Relaxed surfaces of Mg3VO4 (P2/c)

Miller indices refer to the conventional cell with roughly a = 5.2 Å, b = 6.0 Å, c = 5.2 Å, beta = 109.5°. A slab's termination, or an adsorbate's site, needn't be the most stable one. Unless it was free, the lattice is the bulk crystal's, which may come from another functional.

A (121) slab (60 Mg, 80 O and 20 V atoms), relaxed in r2SCAN+U:
160
Lattice="8.4786 0 0 0.1004 16.9125 0 0 0 23.131" pbc="T T F"
O 7.427 1.03 7.334
O 3.177 1.053 7.292
O 5.257 3.124 7.331
O 1.11 3.174 7.324
V 7.417 3.197 7.311
O 3.178 5.3 7.321
V 5.346 5.298 7.337
O 7.508 5.358 7.337
O 1.111 7.418 7.33
O 5.338 7.455 7.26
O 3.227 9.509 7.292
O 7.477 9.486 7.334
O 1.161 11.63 7.324
O 5.307 11.58 7.331
V 7.468 11.654 7.311
O 3.229 13.756 7.321
V 5.396 13.754 7.337
O 7.559 13.814 7.337
O 1.162 15.874 7.33
O 5.388 15.911 7.26
Mg 1.068 1.063 7.374
Mg 5.298 1.06 7.365
Mg 3.188 3.172 7.357
Mg 1.102 5.3 7.369
Mg 3.21 7.409 7.358
Mg 7.478 7.42 7.371
Mg 1.119 9.519 7.374
Mg 5.348 9.516 7.365
Mg 3.238 11.628 7.357
Mg 1.152 13.756 7.369
Mg 3.26 15.865 7.358
Mg 7.528 15.876 7.371
Mg 7.43 1.06 9.441
Mg 1.072 3.172 9.435
O 3.193 3.211 9.415
Mg 5.318 3.167 9.441
O 7.438 3.182 9.444
O 1.091 5.276 9.435
Mg 3.206 5.281 9.438
Mg 7.461 5.289 9.446
Mg 1.1 7.398 9.44
V 5.326 7.398 9.422
Mg 7.48 9.516 9.441
Mg 1.122 11.628 9.435
Mg 5.368 11.624 9.441
O 7.488 11.638 9.444
O 3.243 11.668 9.415
O 1.141 13.732 9.435
Mg 3.256 13.738 9.438
Mg 7.511 13.745 9.446
Mg 1.15 15.854 9.44
V 5.376 15.854 9.422
O 1.039 1.066 9.454
V 3.202 1.054 9.463
O 5.352 1.096 9.464
O 5.335 5.239 9.461
O 3.179 7.353 9.453
O 7.487 7.395 9.458
O 1.09 9.522 9.454
V 3.252 9.51 9.463
O 5.402 9.552 9.464
O 5.385 13.695 9.461
O 3.229 15.809 9.453
O 7.537 15.851 9.458
O 7.422 1.044 11.542
V 3.18 3.158 11.549
O 1.1 7.431 11.519
O 7.472 9.5 11.542
V 3.23 11.614 11.549
O 1.151 15.887 11.519
Mg 1.061 1.045 11.561
O 3.19 1 11.612
Mg 5.314 1.042 11.574
O 1.026 3.116 11.562
O 5.348 3.156 11.568
Mg 7.431 3.158 11.561
V 1.11 5.273 11.582
O 3.265 5.315 11.569
Mg 5.338 5.273 11.57
O 7.422 5.275 11.563
Mg 3.23 7.386 11.57
O 5.347 7.388 11.589
Mg 7.455 7.389 11.557
Mg 1.111 9.501 11.561
O 3.24 9.456 11.612
Mg 5.364 9.498 11.574
O 1.076 11.572 11.562
O 5.398 11.612 11.568
Mg 7.481 11.615 11.561
V 1.161 13.729 11.582
Mg 5.388 13.729 11.57
O 7.472 13.731 11.563
O 3.315 13.771 11.569
Mg 3.28 15.842 11.57
O 5.397 15.844 11.589
Mg 7.505 15.846 11.557
Mg 3.191 1.033 13.691
O 5.282 1.036 13.673
V 7.443 1.033 13.709
O 1.111 1.078 13.678
Mg 1.085 3.15 13.693
Mg 5.308 3.143 13.685
O 3.2 3.155 13.696
O 7.434 3.192 13.67
O 1.098 5.22 13.716
O 5.331 5.249 13.687
Mg 3.219 5.259 13.696
Mg 7.451 5.264 13.69
O 7.417 7.335 13.667
V 1.089 7.377 13.668
O 3.251 7.365 13.677
Mg 5.339 7.371 13.69
O 1.162 9.535 13.678
Mg 3.241 9.489 13.691
O 5.333 9.492 13.673
V 7.493 9.49 13.709
Mg 1.135 11.606 13.693
O 3.25 11.611 13.696
Mg 5.359 11.599 13.685
O 7.484 11.648 13.67
O 1.148 13.676 13.716
Mg 3.269 13.716 13.696
O 5.381 13.705 13.687
Mg 7.501 13.72 13.69
V 1.139 15.833 13.668
O 3.301 15.822 13.677
Mg 5.39 15.828 13.69
O 7.468 15.792 13.667
Mg 1.08 1.022 15.773
O 3.179 1.013 15.801
Mg 5.292 1.011 15.76
O 1.112 3.131 15.81
Mg 3.189 3.131 15.762
O 5.261 3.073 15.794
V 7.424 3.133 15.794
V 5.352 5.234 15.82
Mg 1.103 5.259 15.774
O 3.18 5.257 15.807
O 7.512 5.307 15.8
O 1.114 7.378 15.839
Mg 3.222 7.368 15.757
O 5.343 7.401 15.797
Mg 7.471 7.371 15.766
Mg 1.131 9.478 15.773
O 3.229 9.469 15.801
Mg 5.342 9.467 15.76
O 5.311 11.529 15.794
O 1.162 11.587 15.81
Mg 3.239 11.587 15.762
V 7.474 11.589 15.794
Mg 1.153 13.715 15.774
O 3.23 13.713 15.807
V 5.402 13.69 15.82
O 7.563 13.763 15.8
O 1.164 15.835 15.839
Mg 3.272 15.824 15.757
Mg 7.521 15.827 15.766
O 5.393 15.857 15.797
O 7.431 0.976 15.871
O 7.481 9.433 15.871

A (10-1) slab (36 Mg, 48 O and 12 V atoms), relaxed in r2SCAN+U:
96
Lattice="8.4786 0 0 0.0021 8.4786 0 0 0 25.2178" pbc="T T F"
O 8.474 1.037 7.336
O 4.24 1.112 7.335
V 0.02 3.193 7.341
O 2.167 3.192 7.257
O 6.321 3.192 7.318
O 4.236 5.276 7.336
O 0.001 5.351 7.335
O 2.082 7.431 7.318
V 4.26 7.432 7.341
O 6.407 7.431 7.257
Mg 2.118 1.061 7.351
Mg 6.358 1.084 7.363
Mg 4.238 3.195 7.367
Mg 2.12 5.323 7.363
Mg 6.358 5.301 7.351
Mg 8.478 7.434 7.367
O 2.101 1.036 9.404
Mg 4.225 1.085 9.429
O 6.341 1.103 9.439
Mg 8.454 1.068 9.438
V 2.084 3.182 9.43
Mg 6.332 3.195 9.437
O 2.103 5.343 9.439
Mg 4.216 5.308 9.438
O 6.341 5.275 9.404
Mg 8.465 5.324 9.429
Mg 2.094 7.435 9.437
V 6.324 7.422 9.43
O 4.242 3.199 9.463
O 8.413 3.194 9.464
O 0.004 7.439 9.463
O 4.175 7.434 9.464
O 4.255 1.091 11.505
O 8.424 1.093 11.542
O 0.017 5.33 11.505
O 4.186 5.332 11.542
V 2.108 1.11 11.555
Mg 6.333 1.097 11.552
Mg 4.216 3.218 11.553
O 6.329 3.187 11.562
Mg 8.445 3.207 11.551
O 2.09 3.257 11.593
Mg 2.095 5.336 11.552
V 6.348 5.349 11.555
O 2.091 7.426 11.562
Mg 4.207 7.446 11.551
O 6.331 7.497 11.593
Mg 8.456 7.458 11.553
O 8.434 3.177 13.624
O 4.196 7.416 13.624
O 2.029 1.104 13.713
V 4.176 1.085 13.662
O 6.339 1.102 13.676
Mg 8.43 1.098 13.665
Mg 2.08 3.227 13.666
O 4.195 3.247 13.656
Mg 6.309 3.216 13.665
O 2.101 5.342 13.676
Mg 4.191 5.338 13.665
O 6.27 5.344 13.713
V 8.417 5.325 13.662
Mg 2.071 7.455 13.665
Mg 6.32 7.467 13.666
O 8.435 7.486 13.656
Mg 2.06 1.11 15.789
Mg 6.309 1.126 15.78
O 8.422 1.092 15.779
O 4.183 1.159 15.813
O 2.112 3.24 15.753
Mg 4.192 3.239 15.781
O 6.282 3.235 15.755
V 8.441 3.252 15.788
O 4.184 5.331 15.779
Mg 6.3 5.35 15.789
Mg 2.071 5.366 15.78
O 8.424 5.398 15.813
O 2.044 7.474 15.755
V 4.202 7.491 15.788
O 6.352 7.479 15.753
Mg 8.432 7.478 15.781
O 2.045 1.083 17.882
Mg 4.167 1.134 17.867
Mg 8.405 1.111 17.854
O 6.289 1.158 17.882
V 2.026 3.241 17.877
O 4.204 3.243 17.9
Mg 6.287 3.239 17.851
O 6.285 5.322 17.882
O 2.051 5.398 17.882
Mg 4.166 5.351 17.854
Mg 8.407 5.373 17.867
Mg 2.049 7.479 17.851
V 6.267 7.481 17.877
O 8.444 7.482 17.9
O 8.358 3.243 17.96
O 4.12 7.482 17.96
